Relaxed structures: Fm-3m CaSe(100) on C2/m GaTe(20-1)

8 cells of CaSe(100) on 3 of GaTe(20-1), with [010] along [010]; the film is strained by +3.1% and +0.0% in the plane and −0.3% along its normal. The learned potential PET-MAD placed the film on the substrate, for up to three pairs of terminations. DFT then relaxed up to 6 Å on each side of the interface, with the rest of the substrate held and the rest of the film rigid, and the same atoms of each slab alone.

The interface (56 Ca, 54 Ga, 56 Se and 54 Te atoms), relaxed in r2SCAN+rVV10:
220
Lattice="-12.2137 0 0 -6.1069 -11.8419 0 0 0 56" pbc="T T F"
Te -10.179 -2.716 7.361
Te -6.107 -2.716 7.361
Te -2.036 -2.716 7.361
Te -14.253 -10.886 8.085
Te -10.182 -10.886 8.085
Te -6.111 -10.886 8.085
Te -12.216 -6.365 8.189
Te -8.144 -6.365 8.189
Te -4.073 -6.365 8.189
Ga -12.217 -1.634 8.712
Ga -8.146 -1.634 8.712
Ga -4.075 -1.634 8.712
Ga -14.256 -4.822 8.974
Ga -10.184 -4.822 8.974
Ga -6.113 -4.822 8.974
Ga -16.29 -10.267 9.713
Ga -12.219 -10.267 9.713
Ga -8.148 -10.267 9.713
Ga -16.285 -7.938 10.381
Ga -12.214 -7.938 10.381
Ga -8.143 -7.938 10.381
Ga -12.212 -1.551 11.127
Ga -8.141 -1.551 11.127
Ga -4.07 -1.551 11.127
Ga -14.25 -4.721 11.391
Ga -10.179 -4.721 11.391
Ga -6.107 -4.721 11.391
Te -10.178 -0.006 11.894
Te -6.107 -0.006 11.894
Te -2.036 -0.006 11.894
Te -14.249 -7.308 12.012
Te -10.178 -7.308 12.012
Te -6.107 -7.308 12.012
Te -12.214 -3.644 12.745
Te -8.143 -3.644 12.745
Te -4.071 -3.644 12.745
Te -14.249 -9.995 14.899
Te -10.178 -9.995 14.899
Te -6.107 -9.995 14.899
Te -12.214 -6.331 15.633
Te -8.143 -6.331 15.633
Te -4.071 -6.331 15.633
Te -10.178 -1.791 15.75
Te -6.107 -1.791 15.75
Te -2.036 -1.791 15.75
Ga -16.285 -8.925 16.242
Ga -12.214 -8.925 16.242
Ga -8.143 -8.925 16.242
Ga -12.214 -0.243 16.524
Ga -8.143 -0.243 16.524
Ga -4.071 -0.243 16.524
Ga -14.249 -5.716 17.264
Ga -10.178 -5.716 17.264
Ga -6.107 -5.716 17.264
Ga -10.178 -3.376 17.923
Ga -6.107 -3.376 17.923
Ga -2.036 -3.376 17.923
Ga -16.285 -8.85 18.662
Ga -12.214 -8.85 18.662
Ga -8.143 -8.85 18.662
Ga -12.214 -0.168 18.945
Ga -8.142 -0.168 18.945
Ga -4.071 -0.168 18.945
Te -14.249 -7.301 19.436
Te -10.178 -7.301 19.436
Te -6.107 -7.301 19.436
Te -12.214 -2.761 19.554
Te -8.143 -2.761 19.554
Te -4.071 -2.761 19.554
Te -16.285 -10.939 20.287
Te -12.214 -10.939 20.287
Te -8.143 -10.939 20.287
Te -12.214 -5.449 22.441
Te -8.143 -5.449 22.441
Te -4.071 -5.449 22.441
Te -10.173 -9.119 23.246
Te -6.106 -9.119 23.238
Te -10.178 -1.785 23.175
Te -6.107 -1.785 23.175
Te -2.036 -1.785 23.175
Te -14.249 -9.118 23.308
Ga -14.25 -4.38 23.793
Ga -10.177 -4.37 23.78
Ga -6.108 -4.367 23.776
Ga -12.197 -7.568 24.029
Ga -8.138 -7.576 24.007
Ga -4.087 -7.568 24.028
Ga -12.217 -1.182 24.807
Ga -8.143 -1.174 24.813
Ga -4.067 -1.181 24.808
Ga -10.164 -10.68 25.444
Ga -6.117 -10.678 25.435
Ga -14.253 -10.688 25.506
Ga -14.25 -4.283 26.217
Ga -10.166 -4.269 26.196
Ga -6.114 -4.261 26.189
Ga -12.182 -7.523 26.441
Ga -8.139 -7.471 26.422
Ga -4.102 -7.514 26.441
Te -12.217 -2.746 27.005
Te -8.144 -2.725 27.014
Te -4.064 -2.741 27.007
Te -16.324 -10.089 27.109
Te -12.181 -10.095 27.113
Te -8.136 -10.064 27.069
Te -14.246 -6.479 27.737
Te -10.175 -6.387 27.769
Te -6.108 -6.365 27.766
Se -14.39 -10.563 30.871
Se -8.29 -10.559 30.912
Se -8.281 -4.657 30.884
Se -14.397 -4.596 30.934
Se -11.329 -1.689 30.881
Se -5.243 -1.692 30.875
Ca -17.422 -10.582 31.002
Ca -11.363 -10.578 30.99
Ca -14.39 -7.596 31.03
Se -11.37 -7.628 30.956
Ca -8.29 -7.616 31.045
Se -5.203 -7.645 30.97
Ca -5.235 -4.651 31.022
Ca -11.338 -4.643 31.027
Ca -8.281 -1.685 30.97
Ca -2.185 -1.666 31.013
Se -17.443 -10.575 33.889
Ca -14.391 -10.568 33.854
Se -11.343 -10.573 33.884
Ca -8.288 -10.567 33.87
Se -14.392 -7.601 33.904
Ca -11.347 -7.614 33.887
Se -8.287 -7.602 33.9
Ca -5.225 -7.615 33.892
Ca -14.394 -4.635 33.878
Se -11.336 -4.645 33.892
Ca -8.284 -4.64 33.865
Se -5.236 -4.646 33.892
Ca -11.334 -1.683 33.858
Se -8.285 -1.685 33.871
Ca -5.237 -1.683 33.855
Se -2.18 -1.677 33.891
Ca -17.446 -10.566 36.821
Se -14.393 -10.566 36.821
Ca -11.34 -10.566 36.821
Se -8.286 -10.566 36.821
Ca -14.393 -7.606 36.821
Se -11.34 -7.606 36.821
Ca -8.286 -7.606 36.821
Se -5.233 -7.606 36.821
Se -14.393 -4.645 36.821
Ca -11.34 -4.645 36.821
Se -8.286 -4.645 36.821
Ca -5.233 -4.645 36.821
Se -11.34 -1.685 36.821
Ca -8.286 -1.685 36.821
Se -5.233 -1.685 36.821
Ca -2.179 -1.685 36.821
Se -17.446 -10.566 39.771
Ca -14.393 -10.566 39.771
Se -11.34 -10.566 39.771
Ca -8.286 -10.566 39.771
Se -14.393 -7.606 39.771
Ca -11.34 -7.606 39.771
Se -8.286 -7.606 39.771
Ca -5.233 -7.606 39.771
Ca -14.393 -4.645 39.771
Se -11.34 -4.645 39.771
Ca -8.286 -4.645 39.771
Se -5.233 -4.645 39.771
Ca -11.34 -1.685 39.771
Se -8.286 -1.685 39.771
Ca -5.233 -1.685 39.771
Se -2.179 -1.685 39.771
Ca -17.446 -10.566 42.721
Se -14.393 -10.566 42.721
Ca -11.34 -10.566 42.721
Se -8.286 -10.566 42.721
Ca -14.393 -7.606 42.721
Se -11.34 -7.606 42.721
Ca -8.286 -7.606 42.721
Se -5.233 -7.606 42.721
Se -14.393 -4.645 42.721
Ca -11.34 -4.645 42.721
Se -8.286 -4.645 42.721
Ca -5.233 -4.645 42.721
Se -11.34 -1.685 42.721
Ca -8.286 -1.685 42.721
Se -5.233 -1.685 42.721
Ca -2.179 -1.685 42.721
Se -17.447 -10.565 45.645
Se -11.34 -10.565 45.645
Se -14.393 -7.604 45.645
Se -8.287 -7.604 45.645
Se -11.34 -4.644 45.645
Se -5.233 -4.644 45.645
Se -8.287 -1.683 45.645
Se -2.18 -1.683 45.645
Ca -14.387 -10.565 45.687
Ca -8.28 -10.565 45.687
Ca -11.334 -7.604 45.687
Ca -5.227 -7.604 45.687
Ca -14.387 -4.644 45.687
Ca -8.28 -4.644 45.687
Ca -11.334 -1.683 45.687
Ca -5.227 -1.683 45.687
Ca -17.442 -10.564 48.524
Ca -11.336 -10.564 48.524
Ca -14.389 -7.604 48.524
Ca -8.282 -7.604 48.524
Ca -11.336 -4.643 48.524
Ca -5.229 -4.643 48.524
Ca -8.282 -1.683 48.524
Ca -2.175 -1.683 48.524
Se -14.391 -10.563 48.636
Se -8.284 -10.563 48.636
Se -11.337 -7.603 48.636
Se -5.23 -7.603 48.636
Se -14.391 -4.642 48.636
Se -8.284 -4.642 48.636
Se -11.337 -1.682 48.636
Se -5.23 -1.682 48.636

The strained slab of Fm-3m CaSe(100) alone (56 Ca and 56 Se atoms), relaxed in r2SCAN+rVV10:
112
Lattice="-12.2137 0 0 -6.1069 -11.8419 0 0 0 32" pbc="T T F"
Se -14.393 -10.56 7.136
Se -8.287 -10.559 7.137
Se -11.339 -7.599 7.134
Se -5.234 -7.599 7.136
Se -14.394 -4.639 7.137
Se -8.287 -4.639 7.136
Se -11.341 -1.678 7.137
Se -5.232 -1.678 7.137
Ca -17.445 -10.561 7.249
Ca -11.338 -10.561 7.248
Ca -14.391 -7.6 7.25
Ca -8.286 -7.601 7.249
Ca -11.337 -4.637 7.249
Ca -5.23 -4.64 7.248
Ca -8.284 -1.679 7.249
Ca -2.178 -1.679 7.248
Se -17.448 -10.56 10.126
Ca -14.392 -10.562 10.085
Se -11.34 -10.56 10.126
Ca -8.286 -10.56 10.086
Se -14.394 -7.6 10.127
Ca -11.341 -7.6 10.084
Se -8.287 -7.599 10.126
Ca -5.233 -7.601 10.084
Ca -14.392 -4.641 10.085
Se -11.341 -4.638 10.126
Ca -8.285 -4.637 10.085
Se -5.233 -4.64 10.126
Ca -11.341 -1.679 10.086
Se -8.287 -1.68 10.127
Ca -5.231 -1.68 10.085
Se -2.181 -1.678 10.127
Ca -17.448 -10.562 13.051
Se -14.395 -10.562 13.051
Ca -11.341 -10.562 13.051
Se -8.288 -10.562 13.051
Ca -14.395 -7.601 13.051
Se -11.341 -7.601 13.051
Ca -8.288 -7.601 13.051
Se -5.234 -7.601 13.051
Se -14.395 -4.641 13.051
Ca -11.341 -4.641 13.051
Se -8.288 -4.641 13.051
Ca -5.234 -4.641 13.051
Se -11.341 -1.68 13.051
Ca -8.288 -1.68 13.051
Se -5.234 -1.68 13.051
Ca -2.181 -1.68 13.051
Se -17.448 -10.562 16.001
Ca -14.395 -10.562 16.001
Se -11.341 -10.562 16.001
Ca -8.288 -10.562 16.001
Se -14.395 -7.601 16.001
Ca -11.341 -7.601 16.001
Se -8.288 -7.601 16.001
Ca -5.234 -7.601 16.001
Ca -14.395 -4.641 16.001
Se -11.341 -4.641 16.001
Ca -8.288 -4.641 16.001
Se -5.234 -4.641 16.001
Ca -11.341 -1.68 16.001
Se -8.288 -1.68 16.001
Ca -5.234 -1.68 16.001
Se -2.181 -1.68 16.001
Ca -17.448 -10.562 18.951
Se -14.395 -10.562 18.951
Ca -11.341 -10.562 18.951
Se -8.288 -10.562 18.951
Ca -14.395 -7.601 18.951
Se -11.341 -7.601 18.951
Ca -8.288 -7.601 18.951
Se -5.234 -7.601 18.951
Se -14.395 -4.641 18.951
Ca -11.341 -4.641 18.951
Se -8.288 -4.641 18.951
Ca -5.234 -4.641 18.951
Se -11.341 -1.68 18.951
Ca -8.288 -1.68 18.951
Se -5.234 -1.68 18.951
Ca -2.181 -1.68 18.951
Se -17.448 -10.56 21.875
Ca -14.389 -10.56 21.917
Se -11.341 -10.56 21.875
Ca -8.282 -10.56 21.917
Se -14.395 -7.599 21.875
Ca -11.335 -7.599 21.917
Se -8.288 -7.599 21.875
Ca -5.229 -7.599 21.917
Ca -14.389 -4.639 21.917
Se -11.341 -4.639 21.875
Ca -8.282 -4.639 21.917
Se -5.235 -4.639 21.875
Ca -11.335 -1.679 21.917
Se -8.288 -1.678 21.875
Ca -5.228 -1.679 21.917
Se -2.181 -1.678 21.875
Ca -17.444 -10.559 24.754
Ca -11.337 -10.559 24.754
Ca -14.391 -7.599 24.754
Ca -8.284 -7.599 24.754
Ca -11.337 -4.638 24.754
Ca -5.23 -4.638 24.754
Ca -8.284 -1.678 24.754
Ca -2.177 -1.678 24.754
Se -14.392 -10.558 24.866
Se -8.285 -10.558 24.866
Se -11.339 -7.598 24.866
Se -5.232 -7.598 24.866
Se -14.392 -4.638 24.866
Se -8.285 -4.638 24.866
Se -11.339 -1.677 24.866
Se -5.232 -1.677 24.866
